Relaxed structures: Fm-3m Ag(100) on Fm-3m KCl(100)

9 cells of Ag(100) on 4 of KCl(100), with [01-1] along [011]; the film is strained by +1.9% and +1.9% in the plane and −2.7% along its normal. The learned potential PET-MAD placed the film on the substrate, for up to three pairs of terminations. DFT then relaxed up to 6 Å on each side of the interface, with the rest of the substrate held and the rest of the film rigid, and the same atoms of each slab alone.

The interface (Ag54Cl24K24), relaxed in r2SCAN+rVV10:
102
Lattice="8.8252 0 0 0 8.8252 0 0 0 43.2" pbc="T T F"
Cl 4.41 0.002 7.37
Cl 8.823 0.002 7.37
K 2.205 2.208 7.395
K 6.618 2.208 7.395
Cl 4.41 4.414 7.37
Cl 8.823 4.414 7.37
K 2.205 6.621 7.395
K 6.618 6.621 7.395
K 0.007 0.005 10.488
K 4.42 0.005 10.488
Cl 2.209 2.209 10.488
Cl 6.621 2.209 10.488
K 0.007 4.418 10.488
K 4.42 4.418 10.488
Cl 2.209 6.622 10.488
Cl 6.621 6.622 10.488
Cl 0 0 13.612
Cl 4.413 0 13.612
K 2.206 2.206 13.612
K 6.619 2.206 13.612
Cl 0 4.413 13.612
Cl 4.413 4.413 13.612
K 2.206 6.619 13.612
K 6.619 6.619 13.612
K 0 0 16.732
K 4.413 0 16.732
Cl 2.206 2.206 16.732
Cl 6.619 2.206 16.732
K 0 4.413 16.732
K 4.413 4.413 16.732
Cl 2.206 6.619 16.732
Cl 6.619 6.619 16.732
K 2.202 2.197 19.85
K 6.614 2.199 19.85
Cl 4.407 4.399 19.817
Cl 8.82 4.403 19.83
K 2.205 6.606 19.85
K 6.61 6.604 19.849
Cl 4.408 8.817 19.83
Cl 8.819 8.814 19.84
K 4.402 4.385 22.914
K 8.817 4.392 22.933
K 4.405 8.804 22.932
K 8.817 8.793 22.941
Cl 2.215 2.201 22.959
Cl 6.593 2.203 22.959
Cl 2.221 6.574 22.952
Cl 6.586 6.572 22.953
Ag 2.937 2.815 25.865
Ag 5.932 2.815 25.858
Ag 2.938 5.807 25.881
Ag 5.934 5.81 25.874
Ag 0.023 2.821 26.026
Ag 0.025 5.798 26.038
Ag 2.945 8.72 26.033
Ag 5.922 8.721 26.029
Ag 0.021 8.72 26.14
Ag 4.437 4.306 27.798
Ag 4.435 1.41 27.888
Ag 1.533 4.306 27.896
Ag 7.336 4.306 27.893
Ag 4.436 7.213 27.898
Ag 1.522 1.398 27.959
Ag 7.345 1.399 27.958
Ag 1.522 7.222 27.967
Ag 7.347 7.222 27.965
Ag 0.021 2.854 29.916
Ag 2.985 2.856 29.916
Ag 5.886 2.856 29.915
Ag 0.022 5.759 29.916
Ag 2.985 5.758 29.916
Ag 5.886 5.758 29.916
Ag 0.022 8.723 29.918
Ag 2.984 8.723 29.916
Ag 5.888 8.723 29.915
Ag 1.494 1.366 31.944
Ag 4.435 1.366 31.944
Ag 7.377 1.366 31.944
Ag 1.494 4.308 31.944
Ag 4.435 4.308 31.944
Ag 7.377 4.308 31.944
Ag 1.494 7.249 31.944
Ag 4.435 7.249 31.944
Ag 7.377 7.249 31.944
Ag 0.02 2.835 33.941
Ag 2.962 2.835 33.941
Ag 5.903 2.835 33.941
Ag 0.02 5.777 33.941
Ag 2.962 5.777 33.941
Ag 5.903 5.777 33.941
Ag 0.02 8.719 33.941
Ag 2.962 8.719 33.941
Ag 5.903 8.719 33.941
Ag 1.49 1.366 35.89
Ag 4.431 1.366 35.89
Ag 7.373 1.366 35.89
Ag 1.49 4.308 35.89
Ag 4.431 4.308 35.89
Ag 7.373 4.308 35.89
Ag 1.49 7.25 35.89
Ag 4.431 7.25 35.89
Ag 7.373 7.25 35.89

The strained slab of Fm-3m Ag(100) alone (Ag54), relaxed in r2SCAN+rVV10:
54
Lattice="8.8252 0 0 0 8.8252 0 0 0 23.04" pbc="T T F"
Ag 0.018 2.829 6.563
Ag 2.96 2.829 6.564
Ag 5.902 2.829 6.564
Ag 0.018 5.771 6.563
Ag 2.96 5.771 6.564
Ag 5.902 5.771 6.564
Ag 0.018 8.712 6.564
Ag 2.96 8.712 6.564
Ag 5.902 8.713 6.564
Ag 1.49 1.358 8.503
Ag 4.431 1.358 8.503
Ag 7.373 1.358 8.503
Ag 1.49 4.3 8.503
Ag 4.432 4.3 8.503
Ag 7.373 4.3 8.503
Ag 1.49 7.241 8.503
Ag 4.431 7.241 8.503
Ag 7.373 7.241 8.503
Ag 0.02 2.829 10.496
Ag 2.961 2.829 10.496
Ag 5.903 2.829 10.496
Ag 0.02 5.77 10.496
Ag 2.961 5.77 10.496
Ag 5.903 5.77 10.496
Ag 0.019 8.712 10.496
Ag 2.961 8.712 10.496
Ag 5.903 8.712 10.496
Ag 1.492 1.358 12.515
Ag 4.433 1.358 12.515
Ag 7.375 1.358 12.515
Ag 1.492 4.299 12.515
Ag 4.433 4.299 12.515
Ag 7.375 4.299 12.515
Ag 1.492 7.241 12.515
Ag 4.433 7.241 12.515
Ag 7.375 7.241 12.515
Ag 0.018 2.827 14.512
Ag 2.96 2.827 14.512
Ag 5.901 2.827 14.512
Ag 0.018 5.768 14.512
Ag 2.96 5.768 14.512
Ag 5.901 5.768 14.512
Ag 0.018 8.71 14.512
Ag 2.96 8.71 14.512
Ag 5.901 8.71 14.512
Ag 1.488 1.358 16.461
Ag 4.429 1.358 16.461
Ag 7.371 1.358 16.461
Ag 1.488 4.3 16.461
Ag 4.429 4.3 16.461
Ag 7.371 4.3 16.461
Ag 1.488 7.241 16.461
Ag 4.429 7.241 16.461
Ag 7.371 7.241 16.461
